Relaxed crystal structures

Mn5Al2Si3 (P4/mmm), relaxed in r2SCAN:
{"group": "P4/mmm", "cell": {"a": 2.697, "c": 19.225}, "sites": [["Mn", "1a", 0, 0, 0], ["Mn", "2g", 0, 0, 0.1764], ["Mn", "2g", 0, 0, 0.3758], ["Al", "2h", 0.5, 0.5, 0.2743], ["Si", "1b", 0, 0, 0.5], ["Si", "2h", 0.5, 0.5, 0.0893]]}

Mn5Al2Si3 (I4/mmm), relaxed in r2SCAN:
{"group": "I4/mmm", "cell": {"a": 3.745, "c": 18.867}, "sites": [["Si", "2a", 0, 0, 0], ["Mn", "2b", 0, 0, 0.5], ["Mn", "8g", 0, 0.5, 0.0934], ["Al", "4e", 0, 0, 0.1921], ["Si", "4e", 0, 0, 0.3238]]}

Mn5Al2Si3 (P21), relaxed in r2SCAN:
{"group": "P2_1", "cell": {"a": 4.668, "b": 23.391, "c": 4.648, "beta": 87.97}, "sites": [["Mn", "2a", 0.1304, 0.0274, 0.8948], ["Mn", "2a", 0.1541, 0.2292, 0.8923], ["Mn", "2a", 0.1572, 0.4311, 0.8842], ["Mn", "2a", 0.1694, 0.6282, 0.9035], ["Mn", "2a", 0.1621, 0.8283, 0.9174], ["Mn", "2a", 0.3525, 0.1729, 0.3808], ["Mn", "2a", 0.3637, 0.3757, 0.3625], ["Mn", "2a", 0.3758, 0.5691, 0.3843], ["Mn", "2a", 0.3638, 0.772, 0.3981], ["Mn", "2a", 0.3618, 0.9731, 0.4084], ["Al", "2a", 0.8376, 0.1693, 0.5902], ["Al", "2a", 0.8475, 0.3713, 0.5752], ["Al", "2a", 0.8581, 0.571, 0.5964], ["Al", "2a", 0.8463, 0.7737, 0.6004], ["Si", "2a", 0.8439, 0.97, 0.6003], ["Si", "2a", 0.6387, 0.0326, 0.1012], ["Si", "2a", 0.6587, 0.2312, 0.0889], ["Si", "2a", 0.6668, 0.4325, 0.0756], ["Si", "2a", 0.6778, 0.6303, 0.1045], ["Si", "2a", 0.6676, 0.8337, 0.1208]]}

Mn5Al2Si3 (Cmmm), relaxed in r2SCAN:
{"group": "Cmmm", "cell": {"a": 18.749, "b": 3.761, "c": 3.58}, "sites": [["Si", "2a", 0, 0, 0], ["Si", "4g", 0.1998, 0, 0], ["Al", "4g", 0.3994, 0, 0], ["Mn", "2c", 0.5, 0, 0.5], ["Mn", "4h", 0.1021, 0, 0.5], ["Mn", "4h", 0.2973, 0, 0.5]]}

Mn5Al2Si3 (P4mm), relaxed in r2SCAN:
{"group": "P4mm", "cell": {"a": 3.717, "c": 9.701}, "sites": [["Si", "1a", 0, 0, 0], ["Al", "1b", 0.5, 0.5, -0.0046], ["Mn", "2c", 0.5, 0, 0.1827], ["Si", "1b", 0.5, 0.5, 0.3484], ["Al", "1a", 0, 0, 0.3872], ["Mn", "1b", 0.5, 0.5, 0.5987], ["Si", "1a", 0, 0, 0.6472], ["Mn", "2c", 0.5, 0, 0.8131]]}

Mn3AlSi2 (P4mm), relaxed in r2SCAN:
{"group": "P4mm", "cell": {"a": 3.697, "c": 6.058}, "sites": [["Mn", "2c", 0.5, 0, 0], ["Si", "1b", 0.5, 0.5, 0.2571], ["Al", "1a", 0, 0, 0.3235], ["Mn", "1b", 0.5, 0.5, 0.6625], ["Si", "1a", 0, 0, 0.7389]]}

Mn5Al2Si3 (P4/mmm), relaxed in r2SCAN:
{"group": "P4/mmm", "cell": {"a": 2.643, "c": 17.914}, "sites": [["Mn", "1a", 0, 0, 0], ["Al", "2h", 0.5, 0.5, 0.1037], ["Mn", "2g", 0, 0, 0.2108], ["Si", "2h", 0.5, 0.5, 0.305], ["Mn", "2g", 0, 0, 0.402], ["Si", "1d", 0.5, 0.5, 0.5]]}

Mn5Al2Si3 (C2/m), relaxed in r2SCAN:
{"group": "C2/m", "cell": {"a": 8.102, "b": 3.745, "c": 8.309, "beta": 92.02}, "sites": [["Si", "2a", 0, 0, 0], ["Al", "4i", 0.6001, 0, 0.8007], ["Si", "4i", 0.2016, 0, 0.6013], ["Mn", "4i", 0.3012, 0, 0.8982], ["Mn", "4i", 0.8994, 0, 0.6938], ["Mn", "2d", 0.5, 0, 0.5]]}

Mn5Al2Si3 (P4/nmm), relaxed in r2SCAN:
{"group": "P4/nmm", "origin": 2, "cell": {"a": 3.738, "c": 77.048}, "sites": [["Mn", "2a", 0.75, 0.25, 0], ["Mn", "2b", 0.75, 0.25, 0.5], ["Mn", "2c", 0.25, 0.25, 0.0274], ["Mn", "2c", 0.25, 0.25, 0.1076], ["Mn", "2c", 0.25, 0.25, 0.867], ["Mn", "2c", 0.25, 0.25, 0.9473], ["Mn", "4f", 0.75, 0.25, 0.0802], ["Mn", "4f", 0.75, 0.25, 0.1601], ["Mn", "4f", 0.75, 0.25, 0.2064], ["Mn", "4f", 0.75, 0.25, 0.2536], ["Mn", "4f", 0.75, 0.25, 0.3008], ["Mn", "4f", 0.75, 0.25, 0.3474], ["Mn", "4f", 0.75, 0.25, 0.4238], ["Al", "2c", 0.25, 0.25, 0.183], ["Al", "2c", 0.25, 0.25, 0.277], ["Al", "2c", 0.25, 0.25, 0.3713], ["Al", "2c", 0.25, 0.25, 0.4476], ["Al", "2c", 0.25, 0.25, 0.5238], ["Al", "2c", 0.25, 0.25, 0.6001], ["Al", "2c", 0.25, 0.25, 0.6757], ["Al", "2c", 0.25, 0.25, 0.7699], ["Si", "2c", 0.25, 0.25, 0.06], ["Si", "2c", 0.25, 0.25, 0.1395], ["Si", "2c", 0.25, 0.25, 0.2302], ["Si", "2c", 0.25, 0.25, 0.3246], ["Si", "2c", 0.25, 0.25, 0.4034], ["Si", "2c", 0.25, 0.25, 0.4797], ["Si", "2c", 0.25, 0.25, 0.5559], ["Si", "2c", 0.25, 0.25, 0.6321], ["Si", "2c", 0.25, 0.25, 0.7231], ["Si", "2c", 0.25, 0.25, 0.8173], ["Si", "2c", 0.25, 0.25, 0.8996], ["Si", "2c", 0.25, 0.25, 0.9798]]}

Mn5Al2Si3 (Pmmm), relaxed in r2SCAN:
{"group": "Pmmm", "cell": {"a": 13.33, "b": 2.661, "c": 3.576}, "sites": [["Si", "1a", 0, 0, 0], ["Al", "2i", 0.2023, 0, 0], ["Si", "2i", 0.4013, 0, 0], ["Mn", "2l", 0.0982, 0.5, 0.5], ["Mn", "2l", 0.3074, 0.5, 0.5], ["Mn", "1h", 0.5, 0.5, 0.5]]}

Mn4AlSi3 (Cmcm), relaxed in r2SCAN:
{"group": "Cmcm", "cell": {"a": 12.185, "b": 6.866, "c": 4.808}, "sites": [["Al", "4c", 0, 0.2118, 0.25], ["Mn", "8g", 0.1183, 0.8828, 0.25], ["Si", "4c", 0, 0.5955, 0.25], ["Si", "8g", 0.2935, 0.7007, 0.25], ["Mn", "8e", 0.3375, 0, 0]]}

Mn5Al2Si3 (P4/m), relaxed in r2SCAN:
{"group": "P4/m", "cell": {"a": 8.394, "c": 3.582}, "sites": [["Si", "1a", 0, 0, 0], ["Si", "1c", 0.5, 0.5, 0], ["Si", "4j", 0.3001, 0.9, 0], ["Al", "4j", 0.3988, 0.1991, 0], ["Mn", "4k", 0.1948, 0.0965, 0.5], ["Mn", "4k", 0.2989, 0.3982, 0.5], ["Mn", "2f", 0, 0.5, 0.5]]}
